Relaxed crystal structures

BiMnO3 (C2/c), relaxed in r2SCAN+U:
{"group": "C2/c", "cell": {"a": 9.637, "b": 5.529, "c": 9.709, "beta": 107.75}, "sites": [["Bi", "8f", 0.1339, 0.2111, 0.6258], ["Mn", "4c", 0.25, 0.25, 0], ["Mn", "4e", 0, 0.2448, 0.25], ["O", "8f", 0.0908, 0.1888, 0.0803], ["O", "8f", 0.1527, 0.0411, 0.8407], ["O", "8f", 0.1621, 0.4641, 0.3863]]}

BiMnO3 (P21/c), relaxed in r2SCAN+U:
{"group": "P2_1/n", "cell": {"a": 5.391, "b": 5.772, "c": 7.825, "beta": 90.17}, "sites": [["Bi", "4e", 0.992, 0.0612, 0.2322], ["Mn", "2b", 0.5, 0, 0], ["Mn", "2c", 0, 0.5, 0], ["O", "4e", 0.0865, 0.4631, 0.2604], ["O", "4e", 0.6998, 0.2733, 0.0551], ["O", "4e", 0.6968, 0.318, 0.4721]]}

BiMnO3 (P21/c), relaxed in r2SCAN+U:
{"group": "P2_1/c", "cell": {"a": 7.828, "b": 5.487, "c": 11.433, "beta": 89.94}, "sites": [["Bi", "4e", 0.0238, 0.71, 0.1229], ["Bi", "4e", 0.4971, 0.7182, 0.1253], ["Mn", "4e", 0.2484, 0.2512, 0.1251], ["Mn", "4e", 0.7515, 0.251, 0.124], ["O", "4e", 0.0088, 0.2741, 0.1655], ["O", "4e", 0.4909, 0.3141, 0.0861], ["O", "4e", 0.3046, 0.0533, 0.2566], ["O", "4e", 0.2755, 0.5552, 0.2191], ["O", "4e", 0.2248, -0.0244, 0.0249], ["O", "4e", 0.1881, 0.4757, -0.0007]]}

Bi3Mn3O11 (Pn-3), relaxed in r2SCAN+U:
{"group": "Pn-3", "origin": 2, "cell": {"a": 9.11}, "sites": [["Bi", "4b", 0, 0, 0], ["Bi", "8e", 0.3882, 0.3882, 0.3882], ["Mn", "12g", 0.0965, 0.75, 0.25], ["O", "8e", 0.1457, 0.1457, 0.1457], ["O", "12f", 0.6132, 0.25, 0.25], ["O", "24h", 0.0396, 0.0892, 0.7553]]}

BiMn2O6 (P-31m), relaxed in r2SCAN+U:
{"group": "P-31m", "cell": {"a": 4.956, "c": 9.423}, "sites": [["Bi", "1a", 0, 0, 0], ["Bi", "1b", 0, 0, 0.5], ["Mn", "4h", "1/3", "2/3", 0.2579], ["O", "6k", 0.3538, 0, 0.3701], ["O", "6k", 0.3806, 0, 0.8508]]}

Bi3Mn4O6(O2)4 (P1), relaxed in r2SCAN+U:
{"group": "P1", "cell": {"a": 5.742, "b": 7.22, "c": 7.427, "alpha": 77.66, "beta": 88.83, "gamma": 70.51}, "sites": [["Bi", "1a", 0, 0, 0], ["Bi", "1a", 0.1685, 0.4516, 0.4773], ["Bi", "1a", 0.6692, 0.4467, 0.6481], ["Mn", "1a", 0.1338, 0.4757, 0.9988], ["Mn", "1a", 0.2195, 0.9367, 0.5611], ["Mn", "1a", 0.6402, 0.4491, 0.1156], ["Mn", "1a", 0.7206, 0.9413, 0.5765], ["O", "1a", 0.0445, 0.757, 0.5709], ["O", "1a", 0.2821, 0.5276, 0.2109], ["O", "1a", 0.3346, 0.8154, 0.8381], ["O", "1a", 0.3838, 0.2297, 0.9857], ["O", "1a", 0.3867, 0.1231, 0.551], ["O", "1a", 0.4096, 0.5989, 0.8755], ["O", "1a", 0.5688, 0.7659, 0.5186], ["O", "1a", 0.5989, 0.191, 0.1015], ["O", "1a", 0.7275, 0.6775, 0.137], ["O", "1a", 0.861, 0.0847, 0.7195], ["O", "1a", 0.8607, 0.7267, 0.9766], ["O", "1a", 0.8922, 0.307, 0.3211], ["O", "1a", 0.9124, 0.361, 0.9097], ["O", "1a", 0.9569, 0.0906, 0.3566]]}

BiMnO3 (Pc), relaxed in r2SCAN+U:
{"group": "Pc", "cell": {"a": 5.51, "b": 5.612, "c": 16.014, "beta": 89.46}, "sites": [["Bi", "2a", 0.993, 0.0513, 0.139], ["Bi", "2a", 0.4875, 0.5563, 0.1397], ["Bi", "2a", -0.0182, 0.0638, 0.392], ["Bi", "2a", 0.4967, 0.563, 0.3916], ["Mn", "2a", 0.4828, -0.0053, -0.0016], ["Mn", "2a", -0.0133, 0.4928, 0.0004], ["Mn", "2a", 0.4886, 0.0045, 0.2506], ["Mn", "2a", -0.0116, 0.4946, 0.2466], ["O", "2a", 0.6924, 0.2862, 0.0048], ["O", "2a", 0.2567, 0.7266, 0.9741], ["O", "2a", 0.7702, 0.7867, 0.0027], ["O", "2a", 0.2126, 0.22, 0.9768], ["O", "2a", 0.7094, 0.2873, 0.2224], ["O", "2a", 0.2909, 0.6758, 0.255], ["O", "2a", 0.7828, 0.7711, 0.2239], ["O", "2a", 0.1683, 0.1891, 0.2542], ["O", "2a", 0.0672, 0.4677, 0.1264], ["O", "2a", 0.4126, 0.9667, 0.1193], ["O", "2a", 0.9226, 0.4738, 0.3655], ["O", "2a", 0.5464, 0.9705, 0.3755]]}

BiMnO3 (C2/c), relaxed in HSE06:
{"group": "C2/c", "cell": {"a": 9.66, "b": 5.509, "c": 9.663, "beta": 107.4}, "sites": [["Bi", "8f", 0.1348, 0.2066, 0.6259], ["Mn", "4c", 0.25, 0.25, 0], ["Mn", "4e", 0, 0.2524, 0.25], ["O", "8f", 0.0924, 0.1883, 0.0782], ["O", "8f", 0.1556, 0.0438, 0.8413], ["O", "8f", 0.1646, 0.4672, 0.3895]]}

BiMnO3 (P21/m), relaxed in r2SCAN+U:
{"group": "P2_1/m", "cell": {"a": 5.574, "b": 5.729, "c": 8.692, "beta": 100.8}, "sites": [["Bi", "2e", 0.0387, 0.25, 0.6494], ["Bi", "2e", 0.4518, 0.25, 0.3525], ["Mn", "2a", 0, 0, 0], ["Mn", "2e", 0.51, 0.25, 0.9903], ["O", "2e", 0.1651, 0.25, 0.1254], ["O", "2e", 0.8459, 0.25, 0.8675], ["O", "4f", 0.2386, 0.0009, 0.4601], ["O", "4f", 0.3306, 0.5015, 0.8765]]}
